Relaxed surfaces of GaSn2Bi (I-42d)

Miller indices refer to the conventional cell with roughly a = 6.5 Å, c = 13.2 Å. A slab's termination, or an adsorbate's site, needn't be the most stable one. Unless it was free, the lattice is the bulk crystal's, which may come from another functional.

A (001) slab with CO added as an adsorbate (Bi4CGa4OSn8), relaxed in RPBE with the first 10 atoms held:
18
Lattice="6.6212 0 0 0 6.6212 0 0 0 26.147" pbc="T T F"
Sn 4.268 1.461 5.757
Sn 1.993 6.338 6.74
Ga 6.052 0.274 7.543
Bi 3.115 3.583 7.69
Sn 1.404 1.655 9.319
Sn 5.217 4.966 9.319
Bi 3.311 0 10.989
Ga 0 3.311 10.989
Sn 4.966 1.906 12.658
Sn 1.655 4.715 12.658
Ga 3.3 3.384 14.325
Bi 0.054 6.575 14.323
Sn 1.722 1.839 16.002
Sn 4.835 4.881 16.048
Ga 4.094 0.763 17.077
Bi 6.087 2.735 17.831
C 3.485 0.182 19.055
O 3.002 6.417 20.027

A (001) slab with CO added as an adsorbate (Bi4CGa4OSn8), relaxed in RPBE with the first 10 atoms held:
18
Lattice="6.6212 0 0 0 6.6212 0 0 0 26.147" pbc="T T F"
Bi 6.096 2.767 5.808
Ga 4.126 0.787 6.629
Sn 1.705 1.826 7.603
Sn 4.799 4.864 7.596
Bi 0 0 9.319
Ga 3.311 3.311 9.319
Sn 4.966 1.906 10.989
Sn 1.655 4.715 10.989
Bi 3.311 0 12.658
Ga 0 3.311 12.658
Sn 1.351 1.679 14.337
Sn 5.308 4.993 14.324
Bi 3.427 3.228 15.946
Ga 6.374 0.208 16.098
Sn 2.316 5.907 17.01
Sn 4.534 1.152 17.984
C 1.909 5.009 19.143
O 1.549 4.6 20.156

A (001) slab with CO2H added as an adsorbate (Bi4CGa4HO2Sn8), relaxed in RPBE with the first 10 atoms held:
20
Lattice="6.6212 0 0 0 6.6212 0 0 0 26.147" pbc="T T F"
Sn 4.268 1.461 5.757
Sn 1.993 6.338 6.74
Ga 6.052 0.274 7.543
Bi 3.115 3.583 7.69
Sn 1.404 1.655 9.319
Sn 5.217 4.966 9.319
Bi 3.311 0 10.989
Ga 0 3.311 10.989
Sn 4.966 1.906 12.658
Sn 1.655 4.715 12.658
Bi 0.056 6.608 14.314
Ga 3.346 3.393 14.357
Sn 1.725 1.845 16.026
Sn 4.757 5.035 16.053
Ga 4.009 0.752 17.412
Bi 6.054 2.819 17.718
C 3.573 0.194 19.381
O 2.611 0.972 19.984
O 4.118 5.893 19.964
H 2.501 0.626 20.899

A (001) slab with CO2H added as an adsorbate (Bi4CGa4HO2Sn8), relaxed in RPBE with the first 10 atoms held:
20
Lattice="6.6212 0 0 0 6.6212 0 0 0 26.147" pbc="T T F"
Bi 6.096 2.767 5.808
Ga 4.126 0.787 6.629
Sn 1.705 1.826 7.603
Sn 4.799 4.864 7.596
Bi 0 0 9.319
Ga 3.311 3.311 9.319
Sn 4.966 1.906 10.989
Sn 1.655 4.715 10.989
Bi 3.311 0 12.658
Ga 0 3.311 12.658
Sn 1.342 1.656 14.329
Sn 5.23 4.953 14.364
Bi 3.405 3.126 15.983
Ga 0.082 6.576 16.059
Sn 2.285 5.587 17.372
Sn 4.621 0.863 17.686
C 1.662 5.013 19.494
O 2.134 3.784 19.885
O 0.97 5.712 20.21
H 1.8 3.627 20.797
